Relaxed crystal structures

Gd2MgSb4 (P-4m2), relaxed in r2SCAN+rVV10:
{"group": "P-4m2", "cell": {"a": 4.221, "c": 11.109}, "sites": [["Gd", "2g", 0, 0.5, 0.2733], ["Mg", "1a", 0, 0, 0], ["Sb", "1c", 0.5, 0.5, 0.5], ["Sb", "1d", 0, 0, 0.5], ["Sb", "2g", 0, 0.5, 0.8284]]}

MgAgSb (P4/nmm), relaxed in r2SCAN+rVV10:
{"group": "P4/nmm", "origin": 2, "cell": {"a": 4.369, "c": 6.877}, "sites": [["Ag", "2a", 0.75, 0.25, 0], ["Sb", "2c", 0.25, 0.25, 0.2792], ["Mg", "2c", 0.25, 0.25, 0.6961]]}

GdMgAg2 (Fm-3m), relaxed in r2SCAN+rVV10:
{"group": "Fm-3m", "cell": {"a": 6.976}, "sites": [["Gd", "4a", 0, 0, 0], ["Mg", "4b", 0.5, 0.5, 0.5], ["Ag", "8c", 0.25, 0.25, 0.25]]}

GdMgAu2 (Fm-3m), relaxed in r2SCAN+rVV10:
{"group": "Fm-3m", "cell": {"a": 6.913}, "sites": [["Gd", "4a", 0, 0, 0], ["Mg", "4b", 0.5, 0.5, 0.5], ["Au", "8c", 0.25, 0.25, 0.25]]}

GdMgAu2 (Fm-3m), relaxed in PBE:
{"group": "Fm-3m", "cell": {"a": 7.003}, "sites": [["Gd", "4a", 0, 0, 0], ["Mg", "4b", 0.5, 0.5, 0.5], ["Au", "8c", 0.25, 0.25, 0.25]]}

GdMgAu (P-62m), relaxed in r2SCAN+rVV10:
{"group": "P-62m", "cell": {"a": 7.59, "c": 4.11}, "sites": [["Gd", "3f", 0.5886, 0, 0], ["Mg", "3g", 0.2442, 0, 0.5], ["Au", "2d", "1/3", "2/3", 0.5], ["Au", "1a", 0, 0, 0]]}

MgAu6Sb (P4/mmm), relaxed in r2SCAN+rVV10:
{"group": "P4/mmm", "cell": {"a": 4.081, "c": 8.713}, "sites": [["Mg", "1a", 0, 0, 0], ["Sb", "1b", 0, 0, 0.5], ["Au", "1c", 0.5, 0.5, 0], ["Au", "1d", 0.5, 0.5, 0.5], ["Au", "4i", 0, 0.5, 0.2326]]}

MgAu6Sb (Fm-3m), relaxed in r2SCAN+rVV10:
{"group": "Fm-3m", "cell": {"a": 8.343}, "sites": [["Mg", "4a", 0, 0, 0], ["Sb", "4b", 0.5, 0.5, 0.5], ["Au", "24d", 0, 0.25, 0.25]]}

Gd3Mg2Au5 (R-3m), relaxed in r2SCAN+rVV10:
{"group": "R-3m", "cell": {"a": 4.97, "c": 29.84}, "sites": [["Gd", "3a", 0, 0, 0], ["Gd", "6c", 0, 0, 0.205], ["Mg", "6c", 0, 0, 0.3999], ["Au", "6c", 0, 0, 0.1019], ["Au", "6c", 0, 0, 0.3045], ["Au", "3b", 0, 0, 0.5]]}

Gd2Mg3Au5 (R-3m), relaxed in r2SCAN+rVV10:
{"group": "R-3m", "cell": {"a": 4.688, "c": 31.78}, "sites": [["Mg", "3a", 0, 0, 0], ["Mg", "6c", 0, 0, 0.1973], ["Gd", "6c", 0, 0, 0.402], ["Au", "6c", 0, 0, 0.111], ["Au", "6c", 0, 0, 0.3083], ["Au", "3b", 0, 0, 0.5]]}

Gd3MgAu4 (Im-3m), relaxed in r2SCAN+rVV10:
{"group": "Im-3m", "cell": {"a": 7.066}, "sites": [["Mg", "2a", 0, 0, 0], ["Gd", "6b", 0, 0.5, 0.5], ["Au", "8c", 0.25, 0.25, 0.25]]}

GdMgAu2 (I4/mmm), relaxed in r2SCAN+rVV10:
{"group": "I4/mmm", "cell": {"a": 4.904, "c": 13.775}, "sites": [["Gd", "4e", 0, 0, 0.1307], ["Mg", "4e", 0, 0, 0.3833], ["Au", "4c", 0, 0.5, 0], ["Au", "4d", 0, 0.5, 0.25]]}

MgAu7Sb (Amm2), relaxed in r2SCAN+rVV10:
{"group": "Amm2", "cell": {"a": 4.01, "b": 4.09, "c": 20.648}, "sites": [["Mg", "2a", 0, 0, 0], ["Au", "2a", 0, 0, 0.2047], ["Au", "2a", 0, 0, 0.3989], ["Au", "2a", 0, 0, 0.5993], ["Au", "2b", 0.5, 0, 0.0969], ["Au", "2b", 0.5, 0, 0.4992], ["Au", "2b", 0.5, 0, 0.7005], ["Au", "2b", 0.5, 0, 0.9009], ["Sb", "2a", 0, 0, 0.7978]]}

MgAu8Sb (P4/m), relaxed in r2SCAN+rVV10:
{"group": "P4/m", "cell": {"a": 6.665, "c": 4.018}, "sites": [["Mg", "1a", 0, 0, 0], ["Sb", "1d", 0.5, 0.5, 0.5], ["Au", "4j", 0.1898, 0.3889, 0], ["Au", "4k", 0.7071, 0.9026, 0.5]]}

Gd2MgAu3 (P-3m1), relaxed in PBE:
{"group": "P-3m1", "cell": {"a": 5.041, "c": 6.15}, "sites": [["Mg", "1a", 0, 0, 0], ["Gd", "2d", "1/3", "2/3", 0.3106], ["Au", "1b", 0, 0, 0.5], ["Au", "2d", "1/3", "2/3", 0.8161]]}

MgAu6Sb (P4/mmm), relaxed in r2SCAN:
{"group": "P4/mmm", "cell": {"a": 4.107, "c": 8.7}, "sites": [["Mg", "1a", 0, 0, 0], ["Sb", "1d", 0.5, 0.5, 0.5], ["Au", "1c", 0.5, 0.5, 0], ["Au", "1b", 0, 0, 0.5], ["Au", "4i", 0, 0.5, 0.2325]]}
